Relaxed surfaces of Ga4SnSb2Te (I-4)

Miller indices refer to the conventional cell with roughly a = 6.1 Å, c = 12.2 Å. A slab's termination, or an adsorbate's site, needn't be the most stable one. Unless it was free, the lattice is the bulk crystal's, which may come from another functional.

A (102) slab (20 Ga, 10 Sb, 5 Sn and 5 Te atoms), relaxed in r2SCAN+rVV10 with the first 8 atoms held:
40
Lattice="6.1027 0 0 0 17.1834 0 0 0 23.0205" pbc="T T F"
Ga 1.579 17.129 11.436
Sb 3.051 2.128 11.498
Sb 3.051 6.424 11.498
Ga 1.472 8.51 11.463
Te 3.051 10.72 11.498
Ga 1.506 12.954 11.51
Sn 3.051 15.016 11.498
Ga 1.545 4.287 11.585
Sn 3.456 2.148 6.61
Sb 3.278 10.737 6.808
Sb 3.267 6.442 6.912
Te 3.13 14.993 7.074
Ga 2.047 4.202 7.534
Ga 1.981 0.221 7.631
Ga 1.946 8.606 7.616
Ga 1.904 12.726 7.697
Ga 4.395 2.091 9.156
Ga 4.562 10.661 9.158
Sb 6.085 0.033 9.327
Te 6.094 4.259 9.336
Ga 4.517 6.508 9.259
Sn 6.1 8.569 9.309
Sb 6.022 12.863 9.368
Ga 4.567 15.067 9.38
Ga 4.605 6.398 13.649
Te 6.077 17.156 13.649
Sn 6.053 4.256 13.653
Sb 6.051 8.606 13.654
Sb 0.02 12.836 13.699
Ga 4.466 14.908 13.705
Ga 4.492 2.188 13.751
Ga 4.487 10.749 13.94
Ga 1.906 4.155 15.316
Ga 1.916 8.79 15.388
Ga 2.014 12.717 15.437
Ga 2.036 17.159 15.371
Te 3.143 6.431 15.925
Sb 3.266 14.987 16.083
Sb 3.306 2.109 16.16
Sn 3.406 10.691 16.419

A (100) slab (16 Ga, 8 Sb, 4 Sn and 4 Te atoms), relaxed in r2SCAN+rVV10:
32
Lattice="6.1027 0 0 0 12.0954 0 0 0 26.592" pbc="T T F"
Ga 3.639 1.216 7.958
Sn 0.461 5.519 8.143
Ga 2.166 11.305 8.092
Te 3.153 8.952 8.568
Sb 5.915 0.137 8.782
Sb 2.669 3.475 8.84
Ga 1.411 7.258 10.01
Ga 4.806 4.696 10.054
Ga 1.47 1.591 10.33
Ga 4.532 10.52 10.31
Sb 0.056 8.933 11.647
Sb 3.121 6.013 11.684
Sn 2.985 12.078 11.746
Te 6.025 3.06 11.912
Ga 4.686 7.431 13.223
Ga 1.394 10.627 13.208
Ga 4.469 1.383 13.369
Ga 1.657 4.58 13.384
Te 3.129 9.107 14.68
Sn 0.066 6.031 14.846
Sb 2.995 2.886 14.945
Sb 6.033 12.061 14.908
Ga 4.622 4.472 16.282
Ga 1.581 7.638 16.262
Ga 4.348 10.744 16.538
Ga 1.64 1.211 16.582
Sb 3.239 6.184 17.81
Sb 0.382 9.523 17.752
Te 6.001 2.904 18.024
Sn 2.59 11.567 18.449
Ga 0.886 5.257 18.5
Ga 5.515 7.263 18.634

A (102) slab (40 Ga, 20 Sb, 10 Sn and 10 Te atoms), relaxed in r2SCAN+rVV10 with the first 32 atoms held:
80
Lattice="12.2054 0 0 0 17.1834 0 0 0 25.0192" pbc="T T F"
Ga 4.63 2.036 11.287
Ga 10.733 2.036 11.287
Sb 0 4.218 11.349
Sb 6.103 4.218 11.349
Sb 0 8.514 11.349
Sb 6.103 8.514 11.349
Ga 4.524 10.599 11.314
Ga 10.626 10.599 11.314
Te 0 12.81 11.349
Te 6.103 12.81 11.349
Sn 0 17.106 11.349
Sn 6.103 17.106 11.349
Ga 4.597 6.377 11.436
Ga 10.699 6.377 11.436
Ga 4.557 15.044 11.361
Ga 10.66 15.044 11.361
Ga 1.579 8.46 13.434
Ga 7.682 8.46 13.434
Te 3.051 2.051 13.497
Te 9.154 2.051 13.497
Ga 1.506 4.285 13.509
Ga 7.609 4.285 13.509
Sn 3.051 6.346 13.497
Sn 9.154 6.346 13.497
Sb 3.051 10.642 13.497
Sb 9.154 10.642 13.497
Sb 3.051 14.938 13.497
Sb 9.154 14.938 13.497
Ga 1.472 17.024 13.462
Ga 7.575 17.024 13.462
Ga 1.545 12.801 13.584
Ga 7.648 12.801 13.584
Ga 11.556 12.775 8.313
Sn 3.513 10.675 8.748
Sn 9.51 10.706 8.822
Sb 3.371 2.042 8.9
Sb 9.522 2.06 8.856
Te 9.323 6.283 9.032
Sb 9.402 14.887 8.985
Sb 3.299 14.977 8.984
Te 3.186 6.338 9.096
Ga 1.887 12.758 9.263
Ga 8.094 -0.002 9.643
Ga 8.091 12.73 9.605
Ga 8.073 4.026 9.675
Ga 2 4.06 9.7
Ga 8.144 8.598 9.655
Ga 2.009 8.734 9.661
Ga 1.967 17.13 9.661
Ga 10.675 6.392 15.617
Te 6.133 8.511 15.596
Sn 6.03 12.744 15.649
Ga 10.772 14.889 15.643
Sb 0.05 4.247 15.71
Sb 6.101 4.224 15.693
Ga 4.454 6.337 15.732
Te 0.134 8.491 15.719
Ga 10.67 10.565 15.684
Sn 12.176 12.691 15.663
Ga 4.586 14.894 15.672
Sb 6.045 17.113 15.655
Sb 12.202 17.121 15.674
Ga 4.469 10.656 15.784
Ga 4.513 2.1 15.931
Ga 10.666 2.106 15.967
Ga 8.199 8.507 17.339
Ga 1.972 12.281 17.314
Ga 8.04 12.649 17.261
Ga 1.987 0.095 17.426
Ga 8.056 0.116 17.351
Ga 8.151 4.1 17.368
Ga 2.106 4.48 17.428
Te 3.118 14.809 17.904
Te 9.263 14.938 17.888
Sb 9.438 6.336 18.003
Sb 3.257 6.875 18.03
Sb 3.35 10.069 18.088
Sb 9.472 10.636 18.105
Sn 9.492 2.056 18.39
Sn 3.388 2.209 18.36

A (110) slab (12 Ga, 6 Sb, 3 Sn and 3 Te atoms), relaxed in r2SCAN+rVV10 with the first 8 atoms held:
24
Lattice="7.4294 0 0 -2.4165 7.0254 0 0 0 25.1435" pbc="T T F"
Te 3.715 0 11.479
Ga 3.711 2.717 11.455
Sb -1.208 3.513 11.479
Ga -1.272 6.145 11.503
Sn 0 0 13.637
Ga 0.065 2.575 13.585
Sb 2.506 3.513 13.637
Ga 2.599 6.127 13.688
Sb 1.527 6.885 6.786
Te -1.125 3.44 6.976
Ga 3.909 2.368 7.573
Ga -0.823 6.027 7.571
Ga 2.489 6.13 9.184
Sb 7.381 0.027 9.282
Ga 0.036 2.65 9.326
Sn 2.45 3.548 9.32
Sb 3.694 0.021 15.765
Te 6.217 3.497 15.775
Ga -1.247 6.23 15.853
Ga 3.558 2.695 15.999
Ga 0.577 2.342 17.545
Ga 2.847 5.822 17.509
Sb -2.278 6.869 18.204
Sn 2.809 3.383 18.491

A (132) slab (24 Ga, 12 Sb, 6 Sn and 6 Te atoms), relaxed in r2SCAN+rVV10 with the first 16 atoms held:
48
Lattice="7.4294 0 0 2.5965 16.4898 0 0 0 23.987" pbc="T T F"
Ga 2.504 14.236 10.817
Ga 6.225 1.82 10.935
Ga 4.948 6.078 10.885
Ga 3.868 10.112 10.851
Sb 3.715 1.129 11.331
Sb 2.506 5.252 11.331
Te 8.728 9.374 11.331
Sn 7.519 13.497 11.331
Ga 2.414 2.997 12.656
Ga 7.455 11.329 12.723
Ga 6.375 15.363 12.689
Ga 1.302 7.072 12.773
Sn 7.429 2.259 13.17
Sb 6.221 6.381 13.17
Sb 5.013 10.503 13.17
Te 3.805 14.626 13.17
Sn 2.117 2.826 7.095
Sb 7.264 11.119 7.275
Sb 1.108 7.023 7.383
Te 6.124 15.288 7.496
Ga 4.083 4.453 7.658
Ga 3.662 6.921 7.83
Ga 9.256 12.603 7.844
Ga 8.67 15.022 7.948
Ga 7.562 8.978 8.82
Ga 2.611 0.953 8.88
Ga 1.365 4.802 8.851
Ga 6.362 13.004 8.972
Sb 0.106 0.053 9.491
Te 6.18 4.101 9.506
Sn 5.117 8.302 9.471
Sb 3.837 12.376 9.531
Ga 7.418 0.144 14.649
Ga 6.539 4.165 14.636
Ga 4.968 8.288 14.585
Ga 4.062 12.377 14.757
Te 3.87 3.457 15.002
Sb 8.852 11.797 14.973
Sn 2.498 7.486 15.125
Sb 7.495 15.677 15.126
Ga 3.249 1.052 15.917
Ga 8.405 9.435 15.934
Ga 2.013 5.079 16.056
Ga 6.96 13.259 16.122
Te 6.01 9.272 16.927
Sb 0.956 0.93 17.082
Sb 7.527 3.711 17.133
Sn 4.952 12.071 17.336

A (102) slab (32 Ga, 16 Sb, 8 Sn and 8 Te atoms), relaxed in r2SCAN+rVV10 with the first 19 atoms held:
64
Lattice="6.1027 0 0 0 17.1834 0 0 0 29.464" pbc="T T F"
Ga 1.545 4.287 11.585
Sn 0 4.257 13.646
Ga 4.63 6.37 13.584
Sb 0 8.553 13.646
Sb 0 12.849 13.646
Ga 4.524 14.934 13.611
Te 0 17.145 13.646
Ga 4.557 2.195 13.658
Ga 4.597 10.711 13.733
Ga 1.579 12.795 15.731
Sb 3.051 2.09 15.794
Ga 1.472 4.175 15.759
Te 3.051 6.385 15.794
Ga 1.506 8.62 15.806
Sn 3.051 10.681 15.794
Sb 3.051 14.977 15.794
Ga 1.545 17.136 15.881
Ga 4.63 2.036 17.879
Ga 4.524 10.599 17.907
Sn 3.457 2.144 6.551
Sb 3.289 10.741 6.752
Sb 3.28 6.435 6.859
Te 3.155 14.989 7.046
Ga 2.057 4.196 7.495
Ga 1.997 0.219 7.602
Ga 1.975 8.603 7.581
Ga 1.927 12.725 7.676
Ga 4.407 2.095 9.092
Ga 4.585 10.665 9.091
Ga 4.551 6.499 9.194
Sb 6.098 0.04 9.301
Te 0.013 4.252 9.308
Sn 0.014 8.571 9.268
Ga 4.596 15.064 9.347
Sb 6.052 12.856 9.363
Sb 3.078 2.132 11.435
Sb 3.088 6.419 11.426
Ga 1.462 8.494 11.434
Te 3.078 10.696 11.433
Ga 1.574 17.141 11.422
Ga 1.539 12.935 11.512
Sn 3.076 15.025 11.458
Sb 0.018 4.217 17.986
Ga 4.601 6.377 18.045
Sb 0.028 8.518 17.996
Te 0.018 12.811 18.017
Ga 4.541 15.03 17.988
Sn 0.026 17.093 18.001
Te 3.039 2.072 20.111
Sn 3.01 6.336 20.113
Ga 1.583 8.491 20.144
Sb 3.023 10.7 20.115
Ga 1.438 4.275 20.247
Sb 3.075 14.909 20.184
Ga 1.443 16.997 20.197
Ga 1.44 12.824 20.449
Ga 5.098 2.069 21.841
Ga 4.973 6.242 21.78
Ga 4.981 10.882 21.868
Ga 5.076 14.8 21.915
Te 0.106 8.518 22.405
Sb 0.217 17.078 22.562
Sb 0.258 4.201 22.655
Sn 0.356 12.777 22.926
